Relaxed crystal structures

HfAuGa2 (P4/mmm), relaxed in r2SCAN:
{"group": "P4/mmm", "cell": {"a": 4.159, "c": 3.954}, "sites": [["Hf", "1a", 0, 0, 0], ["Au", "1c", 0.5, 0.5, 0], ["Ga", "2e", 0, 0.5, 0.5]]}

RuIrGa2 (P4/mmm), relaxed in r2SCAN:
{"group": "P4/mmm", "cell": {"a": 4.25, "c": 3.014}, "sites": [["Ru", "1a", 0, 0, 0], ["Ir", "1c", 0.5, 0.5, 0], ["Ga", "2e", 0, 0.5, 0.5]]}

RhIrGa2 (P4/mmm), relaxed in r2SCAN:
{"group": "P4/mmm", "cell": {"a": 4.283, "c": 2.992}, "sites": [["Rh", "1a", 0, 0, 0], ["Ir", "1c", 0.5, 0.5, 0], ["Ga", "2e", 0, 0.5, 0.5]]}

Pd2CuGa (P4/mmm), relaxed in r2SCAN:
{"group": "P4/mmm", "cell": {"a": 3.979, "c": 3.475}, "sites": [["Cu", "1a", 0, 0, 0], ["Ga", "1c", 0.5, 0.5, 0], ["Pd", "2e", 0, 0.5, 0.5]]}

RhPdGa2 (P4/mmm), relaxed in r2SCAN:
{"group": "P4/mmm", "cell": {"a": 4.377, "c": 2.936}, "sites": [["Rh", "1a", 0, 0, 0], ["Pd", "1c", 0.5, 0.5, 0], ["Ga", "2e", 0, 0.5, 0.5]]}

LiPt2Ga (P4/mmm), relaxed in r2SCAN:
{"group": "P4/mmm", "cell": {"a": 4.005, "c": 3.413}, "sites": [["Li", "1a", 0, 0, 0], ["Ga", "1c", 0.5, 0.5, 0], ["Pt", "2e", 0, 0.5, 0.5]]}

LiPd2Ga (P4/mmm), relaxed in r2SCAN:
{"group": "P4/mmm", "cell": {"a": 4.085, "c": 3.266}, "sites": [["Li", "1a", 0, 0, 0], ["Ga", "1c", 0.5, 0.5, 0], ["Pd", "2e", 0, 0.5, 0.5]]}

Rh2GaAl (P4/mmm), relaxed in r2SCAN:
{"group": "P4/mmm", "cell": {"a": 4.226, "c": 2.991}, "sites": [["Al", "1a", 0, 0, 0], ["Ga", "1c", 0.5, 0.5, 0], ["Rh", "2e", 0, 0.5, 0.5]]}

Pt2CuGa (Cmcm), no spin, relaxed in r2SCAN:
{"group": "Cmcm", "cell": {"a": 6.967, "b": 5.654, "c": 5.655}, "sites": [["Pt", "8e", 0.2452, 0, 0], ["Cu", "4c", 0, 0.2567, 0.25], ["Ga", "4c", 0, 0.7447, 0.25]]}
